Relaxed structures from a DFT study of SiMe3(OMe) adsorbed on bare anatase TiO2(101)

They can include metastable forms and reference structures, such as a clean host or a free molecule. Learned potentials proposed many of the starting structures, and made any amorphous part.

A slab (C4H12O97SiTi48), relaxed in r2SCAN+rVV10 with the first 36 atoms held:
162
Lattice="11.3252 0 0 0 10.2475 0 0 0 34" pbc="T T F"
O 3.773 1.525 5
O 7.548 1.525 5
O 11.323 1.525 5
O 1.885 6.649 5
O 5.661 6.649 5
O 9.436 6.649 5
O 1.886 3.627 5.66
O 5.661 3.627 5.66
O 9.436 3.627 5.66
O 3.773 8.751 5.66
O 7.548 8.751 5.66
O 11.323 8.751 5.66
Ti 3.774 3.12 5.878
Ti 7.549 3.12 5.878
Ti 11.324 3.12 5.878
Ti 1.886 8.243 5.878
Ti 5.661 8.243 5.878
Ti 9.436 8.243 5.878
Ti 3.773 0.345 6.408
Ti 7.548 0.345 6.408
Ti 11.323 0.345 6.408
O 3.773 5.083 6.402
O 7.548 5.083 6.402
O 11.323 5.083 6.402
Ti 1.885 5.469 6.408
Ti 5.66 5.469 6.408
Ti 9.435 5.469 6.408
O 1.886 10.207 6.402
O 5.661 10.207 6.402
O 9.436 10.207 6.402
O 3.773 2.171 7.378
O 7.549 2.171 7.378
O 11.324 2.171 7.378
O 1.886 7.295 7.378
O 5.661 7.295 7.378
O 9.436 7.295 7.378
O 7.548 10.165 8.449
O 11.323 10.167 8.449
O 1.886 5.035 8.459
O 5.659 5.039 8.451
O 9.437 5.038 8.452
O 3.774 10.166 8.451
Ti -0.001 1.673 9.319
Ti 3.772 1.671 9.32
Ti 7.548 1.672 9.32
Ti 1.887 6.779 9.32
Ti 5.661 6.794 9.322
Ti 9.436 6.792 9.321
O 1.886 2.071 9.372
O 5.66 2.072 9.37
O 9.436 2.072 9.37
O 0 7.189 9.371
O 3.772 7.19 9.372
O 7.549 7.192 9.369
O 7.548 3.565 9.949
O 1.886 8.688 9.935
O 5.66 8.689 9.938
O 9.436 8.688 9.936
O 3.773 3.564 9.952
O 11.324 3.564 9.952
Ti 1.886 3.945 10.018
Ti 5.66 3.953 9.992
Ti 9.436 3.951 9.994
Ti 0.002 9.071 9.984
Ti 3.77 9.072 9.987
Ti 7.549 9.074 9.985
O 0.003 0.612 10.843
O 3.768 0.612 10.845
O 7.549 0.609 10.84
O 5.663 5.734 10.844
O 9.434 5.732 10.845
O 1.887 5.726 10.85
O 0 8.656 11.945
O 1.885 3.515 11.992
O 5.654 3.531 11.963
O 9.443 3.528 11.966
O 3.772 8.656 11.951
O 7.548 8.654 11.954
Ti 0.001 0.2 12.799
Ti 3.77 0.197 12.804
Ti 7.548 0.194 12.805
Ti 1.888 5.287 12.817
Ti 5.661 5.314 12.817
Ti 9.435 5.311 12.814
O 1.885 0.579 12.877
O 5.659 0.583 12.855
O 9.437 0.582 12.856
O 0 5.691 12.858
O 3.773 5.693 12.861
O 7.549 5.696 12.862
O 7.548 2.073 13.424
O 1.887 7.193 13.419
O 5.661 7.194 13.427
O 9.436 7.193 13.425
O 3.772 2.064 13.468
O 11.323 2.063 13.47
Ti 5.661 2.473 13.485
Ti 9.434 2.469 13.493
Ti 0.004 7.585 13.458
Ti 3.768 7.589 13.469
Ti 7.549 7.596 13.476
Ti 1.886 2.459 13.569
O 3.779 9.345 14.338
O 11.319 9.342 14.331
O 7.549 9.351 14.342
O 1.888 4.233 14.374
O 5.66 4.232 14.357
O 9.437 4.229 14.357
O 5.694 1.991 15.427
O 9.398 1.983 15.437
O 0.007 7.101 15.406
O 3.769 7.103 15.418
O 7.546 7.103 15.427
O 1.884 1.986 15.514
Ti 0.015 8.951 16.331
Ti 1.891 3.798 16.412
Ti 5.656 3.816 16.402
Ti 9.441 3.818 16.396
O 0 4.206 16.403
O 3.777 4.211 16.403
O 7.547 4.205 16.408
Ti 7.552 8.931 16.386
Ti 3.764 8.954 16.353
O 1.885 9.34 16.366
O 5.667 9.323 16.373
O 9.434 9.329 16.37
Ti 5.669 1.029 16.911
Ti 9.422 1.031 16.936
Ti 0.007 6.17 16.913
Ti 3.768 6.175 16.926
Ti 7.549 6.158 16.927
O 3.787 0.538 17.107
O 11.314 0.548 17.085
Ti 1.868 1.028 17.097
O 7.546 0.519 17.174
O 1.887 5.673 17.161
O 5.66 5.661 17.163
O 9.44 5.662 17.152
O 5.643 2.624 17.807
O 9.444 2.644 17.807
O 0.004 7.781 17.773
O 3.767 7.785 17.79
O 7.559 7.761 17.805
O 1.902 2.693 17.864
H 10.01 9.473 18.971
O 1.832 0.272 19.233
H 9.972 0.981 19.444
H 3.756 9.769 19.469
H 3.599 1.308 19.571
C 10.222 10.208 19.748
C 3.152 0.35 19.836
H 1.023 7.725 20.145
Si 0.639 10.125 20.396
H 9.568 9.97 20.594
H 3.08 0.286 20.921
C 1.035 8.412 20.994
H 0.725 2.165 21.311
H 2.015 8.348 21.471
C 0.744 1.163 21.747
H 0.289 8.074 21.717
H 1.627 1.088 22.382
H 11.194 1.073 22.396

A slab (C4H12O97SiTi48), relaxed in r2SCAN+rVV10 with the first 36 atoms held:
162
Lattice="11.3252 0 0 0 10.2475 0 0 0 34" pbc="T T F"
O 3.773 1.525 5
O 7.548 1.525 5
O 11.323 1.525 5
O 1.885 6.649 5
O 5.661 6.649 5
O 9.436 6.649 5
O 1.886 3.627 5.66
O 5.661 3.627 5.66
O 9.436 3.627 5.66
O 3.773 8.751 5.66
O 7.548 8.751 5.66
O 11.323 8.751 5.66
Ti 3.774 3.12 5.878
Ti 7.549 3.12 5.878
Ti 11.324 3.12 5.878
Ti 1.886 8.243 5.878
Ti 5.661 8.243 5.878
Ti 9.436 8.243 5.878
Ti 3.773 0.345 6.408
Ti 7.548 0.345 6.408
Ti 11.323 0.345 6.408
O 3.773 5.083 6.402
O 7.548 5.083 6.402
O 11.323 5.083 6.402
Ti 1.885 5.469 6.408
Ti 5.66 5.469 6.408
Ti 9.435 5.469 6.408
O 1.886 10.207 6.402
O 5.661 10.207 6.402
O 9.436 10.207 6.402
O 3.773 2.171 7.378
O 7.549 2.171 7.378
O 11.324 2.171 7.378
O 1.886 7.295 7.378
O 5.661 7.295 7.378
O 9.436 7.295 7.378
O 7.548 10.165 8.449
O 1.885 5.036 8.459
O 5.659 5.04 8.451
O 9.436 5.04 8.451
O 3.773 10.165 8.451
O 11.323 10.165 8.451
Ti 3.772 1.671 9.32
Ti 7.548 1.672 9.32
Ti 11.323 1.67 9.32
Ti 1.886 6.78 9.318
Ti 5.66 6.794 9.321
Ti 9.437 6.794 9.321
O 1.885 2.07 9.372
O 5.66 2.071 9.369
O 9.435 2.071 9.37
O 0 7.191 9.373
O 3.771 7.191 9.373
O 7.548 7.193 9.369
O 3.772 3.564 9.949
O 7.548 3.565 9.947
O 11.323 3.564 9.949
O 1.885 8.688 9.94
O 5.66 8.689 9.938
O 9.436 8.689 9.938
Ti 1.885 3.942 10.016
Ti 5.66 3.951 9.991
Ti 9.436 3.952 9.991
Ti 0.002 9.073 9.989
Ti 3.769 9.073 9.989
Ti 7.548 9.074 9.986
O 0.001 0.612 10.845
O 3.768 0.612 10.845
O 7.547 0.61 10.841
O 1.886 5.726 10.85
O 5.661 5.733 10.843
O 9.436 5.734 10.843
O 1.884 3.515 11.989
O 5.652 3.529 11.961
O 9.441 3.53 11.962
O 3.774 8.658 11.955
O 7.548 8.654 11.953
O 11.322 8.658 11.956
Ti 3.768 0.197 12.808
Ti 7.546 0.193 12.806
Ti 11.324 0.196 12.807
Ti 1.886 5.289 12.806
Ti 5.661 5.315 12.811
Ti 9.436 5.316 12.813
O 1.883 0.581 12.871
O 5.657 0.58 12.858
O 9.436 0.581 12.858
O 0 5.695 12.86
O 3.771 5.694 12.862
O 7.548 5.699 12.858
O 7.546 2.073 13.425
O 1.885 7.194 13.419
O 5.66 7.194 13.427
O 9.437 7.194 13.428
O 3.771 2.065 13.464
O 11.322 2.065 13.466
Ti 5.66 2.471 13.484
Ti 9.434 2.472 13.485
Ti 0.006 7.589 13.472
Ti 3.766 7.59 13.471
Ti 7.548 7.596 13.476
Ti 1.884 2.452 13.568
O 0.005 9.349 14.346
O 3.761 9.351 14.345
O 7.547 9.351 14.341
O 1.885 4.231 14.366
O 5.665 4.229 14.35
O 9.439 4.232 14.353
O 5.676 1.984 15.43
O 9.405 1.989 15.427
O 0.006 7.107 15.416
O 3.765 7.109 15.413
O 7.548 7.103 15.425
O 1.883 1.975 15.513
Ti 1.892 3.81 16.377
Ti 5.664 3.817 16.387
Ti 9.44 3.817 16.392
O 3.781 4.213 16.384
O 7.551 4.207 16.39
O 11.323 4.207 16.402
Ti 7.544 8.932 16.384
Ti 3.773 8.956 16.364
Ti 11.321 8.959 16.362
O 5.662 9.332 16.36
O 9.425 9.327 16.366
O 1.885 9.352 16.425
Ti 5.666 1.037 16.928
Ti 9.419 1.034 16.92
Ti 0.003 6.17 16.92
Ti 3.774 6.167 16.913
Ti 7.55 6.159 16.926
O 11.29 0.545 17.124
Ti 1.883 1.037 17.123
O 3.796 0.532 17.166
O 7.542 0.517 17.176
O 1.89 5.676 17.153
O 5.664 5.657 17.153
O 9.437 5.659 17.154
O 5.665 2.642 17.802
O 9.431 2.635 17.803
O 1.922 2.725 17.838
O 3.799 7.77 17.783
O 7.542 7.762 17.8
O 11.311 7.776 17.786
H 1.888 8.81 18.831
O 1.795 0.576 19.274
H 11.069 2.707 19.583
H 3.842 2.976 19.553
C 2.021 9.457 19.689
H 0.916 3.985 19.86
H 3.039 9.344 20.067
C 0.519 3.054 20.269
Si 1.871 1.794 20.491
C 3.586 2.502 20.5
H 1.3 9.179 20.456
H 4.334 1.729 20.696
H 0.048 3.271 21.231
H 3.676 3.247 21.296
C 1.573 0.927 22.121
H 0.586 0.46 22.171
H 2.322 0.173 22.365
H 1.607 1.688 22.906

A slab (C4H12O97SiTi48), relaxed in r2SCAN+rVV10 with the first 36 atoms held:
162
Lattice="11.3252 0 0 0 10.2475 0 0 0 34" pbc="T T F"
O 3.773 1.525 5
O 7.548 1.525 5
O 11.323 1.525 5
O 1.885 6.649 5
O 5.661 6.649 5
O 9.436 6.649 5
O 1.886 3.627 5.66
O 5.661 3.627 5.66
O 9.436 3.627 5.66
O 3.773 8.751 5.66
O 7.548 8.751 5.66
O 11.323 8.751 5.66
Ti 3.774 3.12 5.878
Ti 7.549 3.12 5.878
Ti 11.324 3.12 5.878
Ti 1.886 8.243 5.878
Ti 5.661 8.243 5.878
Ti 9.436 8.243 5.878
Ti 3.773 0.345 6.408
Ti 7.548 0.345 6.408
Ti 11.323 0.345 6.408
O 3.773 5.083 6.402
O 7.548 5.083 6.402
O 11.323 5.083 6.402
Ti 1.885 5.469 6.408
Ti 5.66 5.469 6.408
Ti 9.435 5.469 6.408
O 1.886 10.207 6.402
O 5.661 10.207 6.402
O 9.436 10.207 6.402
O 3.773 2.171 7.378
O 7.549 2.171 7.378
O 11.324 2.171 7.378
O 1.886 7.295 7.378
O 5.661 7.295 7.378
O 9.436 7.295 7.378
O 7.547 10.165 8.448
O 11.323 10.167 8.449
O 1.885 5.035 8.459
O 5.659 5.039 8.451
O 9.436 5.038 8.452
O 3.773 10.166 8.451
Ti 3.772 1.671 9.32
Ti 7.547 1.672 9.32
Ti 11.324 1.673 9.319
Ti 1.886 6.779 9.32
Ti 5.66 6.793 9.322
Ti 9.435 6.792 9.321
O 1.885 2.07 9.372
O 5.66 2.072 9.37
O 9.435 2.071 9.37
O 3.772 7.19 9.372
O 7.548 7.192 9.369
O 11.324 7.189 9.371
O 7.547 3.565 9.949
O 1.885 8.688 9.934
O 5.66 8.688 9.937
O 9.435 8.688 9.936
O 3.772 3.564 9.952
O 11.323 3.564 9.952
Ti 1.885 3.944 10.018
Ti 5.659 3.953 9.992
Ti 9.435 3.951 9.994
Ti 0.001 9.07 9.983
Ti 3.769 9.072 9.987
Ti 7.548 9.074 9.985
O 0.002 0.612 10.843
O 3.767 0.612 10.845
O 7.547 0.609 10.84
O 5.661 5.733 10.844
O 9.433 5.732 10.845
O 1.886 5.726 10.85
O 11.323 8.655 11.945
O 1.883 3.514 11.992
O 5.652 3.53 11.963
O 9.441 3.527 11.966
O 3.771 8.655 11.951
O 7.547 8.654 11.953
Ti -0.001 0.199 12.798
Ti 3.768 0.196 12.804
Ti 7.546 0.193 12.805
Ti 1.886 5.286 12.817
Ti 5.659 5.313 12.817
Ti 9.433 5.31 12.814
O 1.883 0.579 12.877
O 5.657 0.582 12.855
O 9.435 0.581 12.855
O 3.771 5.692 12.861
O 7.547 5.695 12.862
O 11.323 5.691 12.857
O 7.546 2.073 13.424
O 1.885 7.193 13.418
O 5.659 7.193 13.426
O 9.434 7.192 13.424
O 3.77 2.063 13.469
O 11.321 2.062 13.47
Ti 5.659 2.472 13.485
Ti 9.432 2.469 13.493
Ti 0.003 7.584 13.456
Ti 3.766 7.588 13.469
Ti 7.547 7.596 13.475
Ti 1.884 2.458 13.569
O 3.776 9.344 14.338
O 7.547 9.35 14.342
O 11.317 9.341 14.33
O 1.886 4.232 14.374
O 5.658 4.231 14.357
O 9.435 4.229 14.357
O 5.691 1.99 15.427
O 9.395 1.982 15.437
O 0.005 7.1 15.404
O 3.767 7.102 15.418
O 7.544 7.102 15.427
O 1.881 1.985 15.514
Ti 0.011 8.95 16.328
Ti 1.888 3.796 16.412
Ti 5.654 3.815 16.402
Ti 9.438 3.816 16.396
O 3.774 4.21 16.403
O 7.544 4.203 16.408
O 11.322 4.204 16.403
Ti 7.549 8.93 16.385
Ti 3.76 8.953 16.354
O 1.882 9.339 16.366
O 5.664 9.322 16.373
O 9.431 9.329 16.369
Ti 5.665 1.027 16.911
Ti 9.418 1.03 16.936
Ti 0.004 6.169 16.911
Ti 3.765 6.174 16.926
Ti 7.546 6.157 16.927
O 3.784 0.536 17.108
O 11.311 0.547 17.083
Ti 1.864 1.027 17.098
O 7.543 0.518 17.174
O 1.884 5.672 17.16
O 5.657 5.66 17.163
O 9.437 5.661 17.151
O 5.64 2.623 17.808
O 9.441 2.642 17.808
O 0 7.78 17.77
O 3.764 7.784 17.79
O 7.556 7.76 17.804
O 1.9 2.692 17.864
H 9.997 9.466 18.959
O 1.821 0.271 19.235
H 9.967 0.971 19.444
H 3.745 9.771 19.476
H 3.585 1.31 19.572
C 10.212 10.194 19.741
C 3.139 0.353 19.84
H 1.039 7.707 20.099
Si 0.628 10.099 20.39
H 9.555 9.953 20.584
H 3.064 0.292 20.925
C 1.032 8.379 20.96
H 0.718 2.122 21.354
H 2.006 8.318 21.45
H 0.28 8.02 21.667
C 0.728 1.11 21.768
H 1.604 1.015 22.409
H 11.171 1.01 22.406

A slab (C4H12O97SiTi48), relaxed in r2SCAN+rVV10 with the first 36 atoms held:
162
Lattice="11.3252 0 0 0 10.2475 0 0 0 34" pbc="T T F"
O 3.773 1.525 5
O 7.548 1.525 5
O 11.323 1.525 5
O 1.885 6.649 5
O 5.661 6.649 5
O 9.436 6.649 5
O 1.886 3.627 5.66
O 5.661 3.627 5.66
O 9.436 3.627 5.66
O 3.773 8.751 5.66
O 7.548 8.751 5.66
O 11.323 8.751 5.66
Ti 3.774 3.12 5.878
Ti 7.549 3.12 5.878
Ti 11.324 3.12 5.878
Ti 1.886 8.243 5.878
Ti 5.661 8.243 5.878
Ti 9.436 8.243 5.878
Ti 3.773 0.345 6.408
Ti 7.548 0.345 6.408
Ti 11.323 0.345 6.408
O 3.773 5.083 6.402
O 7.548 5.083 6.402
O 11.323 5.083 6.402
Ti 1.885 5.469 6.408
Ti 5.66 5.469 6.408
Ti 9.435 5.469 6.408
O 1.886 10.207 6.402
O 5.661 10.207 6.402
O 9.436 10.207 6.402
O 3.773 2.171 7.378
O 7.549 2.171 7.378
O 11.324 2.171 7.378
O 1.886 7.295 7.378
O 5.661 7.295 7.378
O 9.436 7.295 7.378
O 7.549 10.165 8.449
O 1.885 5.036 8.459
O 5.659 5.04 8.451
O 9.437 5.04 8.451
O 3.773 10.165 8.451
O 11.324 10.165 8.451
Ti 3.773 1.671 9.32
Ti 7.549 1.672 9.32
Ti 11.324 1.67 9.32
Ti 1.886 6.78 9.318
Ti 5.661 6.794 9.321
Ti 9.437 6.794 9.321
O 1.886 2.07 9.372
O 5.661 2.071 9.369
O 9.436 2.071 9.37
O 0.001 7.191 9.373
O 3.772 7.191 9.373
O 7.549 7.193 9.369
O 3.773 3.564 9.949
O 7.548 3.565 9.947
O 11.324 3.564 9.949
O 1.886 8.688 9.94
O 5.661 8.689 9.938
O 9.437 8.689 9.938
Ti 1.886 3.942 10.016
Ti 5.66 3.951 9.991
Ti 9.436 3.952 9.991
Ti 0.003 9.073 9.99
Ti 3.77 9.073 9.989
Ti 7.549 9.074 9.986
O 0.002 0.612 10.845
O 3.769 0.612 10.845
O 7.549 0.61 10.841
O 1.887 5.726 10.85
O 5.663 5.733 10.843
O 9.437 5.734 10.843
O 1.885 3.515 11.989
O 5.653 3.529 11.96
O 9.442 3.53 11.962
O 3.775 8.658 11.955
O 7.55 8.654 11.953
O 11.323 8.658 11.956
Ti 0.001 0.196 12.808
Ti 3.77 0.197 12.808
Ti 7.548 0.193 12.806
Ti 1.888 5.289 12.806
Ti 5.663 5.315 12.811
Ti 9.438 5.316 12.813
O 1.885 0.581 12.871
O 5.659 0.58 12.857
O 9.438 0.581 12.858
O 0.002 5.695 12.86
O 3.773 5.694 12.862
O 7.55 5.699 12.858
O 7.548 2.073 13.425
O 1.887 7.194 13.419
O 5.662 7.194 13.427
O 9.439 7.194 13.429
O 3.772 2.065 13.465
O 11.323 2.065 13.466
Ti 5.661 2.471 13.484
Ti 9.436 2.472 13.485
Ti 0.008 7.589 13.473
Ti 3.767 7.59 13.471
Ti 7.55 7.596 13.476
Ti 1.885 2.452 13.568
O 0.008 9.349 14.346
O 3.763 9.351 14.345
O 7.549 9.351 14.341
O 1.887 4.231 14.366
O 5.668 4.23 14.35
O 9.441 4.232 14.353
O 5.679 1.984 15.429
O 9.407 1.99 15.428
O 0.008 7.107 15.417
O 3.768 7.109 15.413
O 7.55 7.103 15.425
O 1.885 1.975 15.513
Ti 1.895 3.81 16.376
Ti 5.668 3.817 16.387
Ti 9.443 3.817 16.392
O 0.001 4.207 16.402
O 3.784 4.214 16.383
O 7.554 4.207 16.39
Ti 7.546 8.932 16.384
Ti -0.001 8.959 16.362
Ti 3.775 8.956 16.364
O 5.664 9.332 16.359
O 9.428 9.327 16.367
O 1.887 9.352 16.426
Ti 5.669 1.037 16.928
Ti 9.422 1.034 16.92
Ti 0.006 6.17 16.92
Ti 3.777 6.167 16.913
Ti 7.553 6.159 16.926
O 11.293 0.545 17.124
Ti 1.885 1.037 17.123
O 3.799 0.532 17.166
O 7.545 0.517 17.176
O 1.893 5.676 17.153
O 5.667 5.657 17.153
O 9.44 5.659 17.154
O 5.668 2.643 17.802
O 9.434 2.635 17.804
O 1.927 2.725 17.838
O 3.803 7.77 17.782
O 7.545 7.763 17.8
O 11.314 7.776 17.786
H 1.89 8.809 18.831
O 1.799 0.576 19.276
H 11.079 2.71 19.587
H 3.853 2.968 19.554
C 2.028 9.456 19.689
H 0.929 3.986 19.863
H 3.049 9.343 20.06
C 0.53 3.056 20.272
Si 1.879 1.792 20.493
C 3.596 2.496 20.501
H 1.312 9.177 20.46
H 4.342 1.72 20.697
H 0.06 3.273 21.235
H 3.688 3.241 21.296
C 1.579 0.925 22.122
H 0.591 0.46 22.173
H 2.326 0.17 22.367
H 1.615 1.686 22.907

A slab (C4H12O97SiTi48), relaxed in r2SCAN+rVV10 with the first 36 atoms held:
162
Lattice="11.3252 0 0 0 10.2475 0 0 0 34" pbc="T T F"
O 3.773 1.525 5
O 7.548 1.525 5
O 11.323 1.525 5
O 1.885 6.649 5
O 5.661 6.649 5
O 9.436 6.649 5
O 1.886 3.627 5.66
O 5.661 3.627 5.66
O 9.436 3.627 5.66
O 3.773 8.751 5.66
O 7.548 8.751 5.66
O 11.323 8.751 5.66
Ti 3.774 3.12 5.878
Ti 7.549 3.12 5.878
Ti 11.324 3.12 5.878
Ti 1.886 8.243 5.878
Ti 5.661 8.243 5.878
Ti 9.436 8.243 5.878
Ti 3.773 0.345 6.408
Ti 7.548 0.345 6.408
Ti 11.323 0.345 6.408
O 3.773 5.083 6.402
O 7.548 5.083 6.402
O 11.323 5.083 6.402
Ti 1.885 5.469 6.408
Ti 5.66 5.469 6.408
Ti 9.435 5.469 6.408
O 1.886 10.207 6.402
O 5.661 10.207 6.402
O 9.436 10.207 6.402
O 3.773 2.171 7.378
O 7.549 2.171 7.378
O 11.324 2.171 7.378
O 1.886 7.295 7.378
O 5.661 7.295 7.378
O 9.436 7.295 7.378
O 1.886 5.042 8.449
O 5.661 5.041 8.45
O 9.435 5.041 8.45
O 3.773 10.162 8.454
O 7.548 10.163 8.453
O 11.323 10.162 8.454
Ti 3.774 1.665 9.321
Ti 7.548 1.668 9.322
Ti 11.322 1.665 9.321
Ti 1.886 6.795 9.319
Ti 5.661 6.794 9.321
Ti 9.436 6.794 9.321
O 1.886 2.067 9.371
O 5.661 2.068 9.371
O 9.436 2.068 9.371
O 3.773 7.194 9.37
O 7.548 7.195 9.37
O 11.323 7.194 9.37
O 3.773 3.565 9.938
O 7.548 3.565 9.94
O 11.323 3.565 9.938
O 1.886 8.688 9.948
O 5.661 8.688 9.948
O 9.436 8.688 9.948
Ti 1.886 3.948 9.986
Ti 5.66 3.95 9.989
Ti 9.436 3.95 9.989
Ti 3.774 9.073 9.998
Ti 7.548 9.075 9.994
Ti 11.323 9.073 9.998
O 3.775 0.606 10.846
O 7.548 0.609 10.845
O 11.322 0.606 10.846
O 1.886 5.735 10.843
O 5.66 5.733 10.843
O 9.437 5.733 10.843
O 1.886 3.53 11.949
O 5.66 3.529 11.956
O 9.436 3.529 11.956
O 0 8.646 11.97
O 3.771 8.646 11.97
O 7.548 8.652 11.965
Ti 3.775 0.181 12.815
Ti 7.548 0.186 12.816
Ti 11.321 0.181 12.815
Ti 1.886 5.319 12.802
Ti 5.661 5.314 12.81
Ti 9.435 5.314 12.81
O 1.886 0.57 12.857
O 5.661 0.571 12.863
O 9.436 0.571 12.863
O 3.773 5.702 12.862
O 7.548 5.702 12.858
O 11.324 5.702 12.862
O 3.774 2.067 13.428
O 7.548 2.069 13.431
O 11.322 2.067 13.428
O 5.661 7.191 13.443
O 9.435 7.191 13.443
Ti 1.886 2.462 13.465
Ti 5.66 2.469 13.48
Ti 9.436 2.469 13.48
O 1.886 7.187 13.461
Ti 3.775 7.59 13.507
Ti 7.548 7.594 13.491
Ti 11.322 7.59 13.507
O 1.886 4.219 14.335
O 5.663 4.224 14.345
O 9.433 4.224 14.345
O 3.773 9.349 14.358
O 11.324 9.349 14.358
O 7.548 9.35 14.357
O 1.886 1.975 15.411
O 5.662 1.977 15.428
O 9.434 1.977 15.428
O 7.548 7.103 15.438
O 3.796 7.1 15.456
O 11.3 7.1 15.456
Ti 1.885 3.825 16.344
Ti 5.661 3.812 16.387
Ti 9.435 3.812 16.386
O 3.776 4.206 16.369
O 7.548 4.198 16.379
O 11.32 4.206 16.369
Ti 0 8.933 16.399
Ti 3.771 8.933 16.399
Ti 7.548 8.934 16.401
O 1.886 9.328 16.389
O 5.661 9.326 16.4
O 9.436 9.326 16.399
Ti 1.886 1.043 16.919
Ti 5.659 1.035 16.931
Ti 9.437 1.035 16.931
Ti 7.548 6.154 16.937
Ti 3.779 6.153 16.972
Ti 11.317 6.153 16.972
O 1.885 5.662 17.097
O 0.001 0.535 17.155
O 3.771 0.535 17.155
O 7.548 0.532 17.159
O 5.668 5.646 17.165
O 9.428 5.646 17.164
O 5.651 2.64 17.802
O 9.445 2.64 17.802
O 1.885 2.653 17.779
O 0.008 7.776 17.819
O 3.763 7.776 17.819
O 7.548 7.757 17.81
H 0.28 4.327 18.954
H 3.487 4.328 18.959
H 0.365 6.064 19.473
H 3.398 6.065 19.476
C 0.341 5.018 19.8
C 3.422 5.02 19.805
H 4.327 4.888 20.402
H 10.759 4.885 20.394
H 1.886 2.207 20.553
Si 1.88 4.645 20.808
C 1.881 2.891 21.404
H 2.748 7.395 21.549
H 0.969 7.383 21.574
H 0.995 2.682 22.008
H 2.762 2.685 22.015
C 1.868 7.013 22.08
O 1.877 5.598 22.154
H 1.88 7.408 23.096

The free adsorbate (C4H12OSi), relaxed in r2SCAN+rVV10:
18
C4H12OSi
Si -0.364 -0.004 -0.056
C -0.326 1.133 1.425
H -1.095 0.853 2.149
H -0.507 2.169 1.131
H 0.635 1.095 1.943
C -1.996 0.099 -0.937
H -2.01 -0.557 -1.809
H -2.82 -0.193 -0.283
H -2.187 1.117 -1.284
C -0.003 -1.751 0.5
H 0.028 -2.438 -0.349
H -0.774 -2.108 1.187
H 0.953 -1.823 1.022
C 2.143 0.479 -0.91
O 0.755 0.478 -1.173
H 2.661 0.845 -1.797
H 2.511 -0.529 -0.687
H 2.397 1.135 -0.069
